Relaxed structures: TeS

The crystal structure of TeS was changed from P1 to wurtzite, NiAs type or rocksalt. The composition was held, and the atoms and the lattice relaxed within each structure's symmetry.

TeS (P1), relaxed in PBEsol (VASP):
6
Lattice="4.0584 0.0593 -0.0093 1.9136 3.7315 -0.0101 0.1376 0.142 10.4589" pbc="T T T"
S 2.551 0.803 1.722
Te 4.412 2.703 3.473
Te 2.118 3.763 5.45
S 2.623 0.923 7.234
S 4.616 3.176 8.686
Te 0.279 0.164 10.447

TeS (P1), relaxed in r2SCAN (GPAW) (doubtful: it relaxed to a cell whose proportions differ from the given one's by over 8%):
6
Lattice="4.3891 0.0227 0.0002 2.031 4.0648 -0.0203 0.1721 0.1121 10.2411" pbc="T T T"
S 2.841 0.767 1.703
Te 4.822 3.054 3.399
Te 2.132 4.121 5.324
S 2.913 0.861 7.088
S 5.041 3.415 8.491
Te 2.204 4.15 10.209

TeS (P1), relaxed in TM (VASP):
6
Lattice="4.2046 0.0432 -0.0026 1.9656 3.8834 -0.0196 0.1595 0.1114 10.3173" pbc="T T T"
S 2.692 0.779 1.706
Te 4.603 2.874 3.42
Te 2.105 3.932 5.376
S 2.756 0.894 7.156
S 4.821 3.256 8.545
Te 2.195 3.974 10.278

TeS (P63mc), unstable to distortion according to a learned potential, relaxed in PBEsol (VASP):
{"group": "P6_3mc", "cell": {"a": 4.399, "c": 9.172}, "sites": [["S", "2b", "1/3", "2/3", 0.4042], ["Te", "2b", "1/3", "2/3", 0.9718]]}

TeS (P63mc), unstable to distortion according to a learned potential, relaxed in r2SCAN (GPAW):
{"group": "P6_3mc", "cell": {"a": 4.43, "c": 9.381}, "sites": [["S", "2b", "1/3", "2/3", 0.406], ["Te", "2b", "1/3", "2/3", 0.97]]}

TeS (P63mc), unstable to distortion according to a learned potential, relaxed in TM (VASP):
{"group": "P6_3mc", "cell": {"a": 4.414, "c": 9.039}, "sites": [["S", "2b", "1/3", "2/3", 0.4049], ["Te", "2b", "1/3", "2/3", 0.9711]]}

TeS (P63/mmc), unstable to distortion according to a learned potential, relaxed in PBEsol (VASP):
{"group": "P6_3/mmc", "cell": {"a": 3.544, "c": 8.086}, "sites": [["S", "2c", "1/3", "2/3", 0.25], ["Te", "2a", 0, 0, 0]]}

TeS (P63/mmc), unstable to distortion according to a learned potential, relaxed in r2SCAN (GPAW):
{"group": "P6_3/mmc", "cell": {"a": 3.669, "c": 7.979}, "sites": [["S", "2c", "1/3", "2/3", 0.25], ["Te", "2a", 0, 0, 0]]}

TeS (P63/mmc), unstable to distortion according to a learned potential, relaxed in TM (VASP):
{"group": "P6_3/mmc", "cell": {"a": 3.504, "c": 8.203}, "sites": [["S", "2c", "1/3", "2/3", 0.25], ["Te", "2a", 0, 0, 0]]}
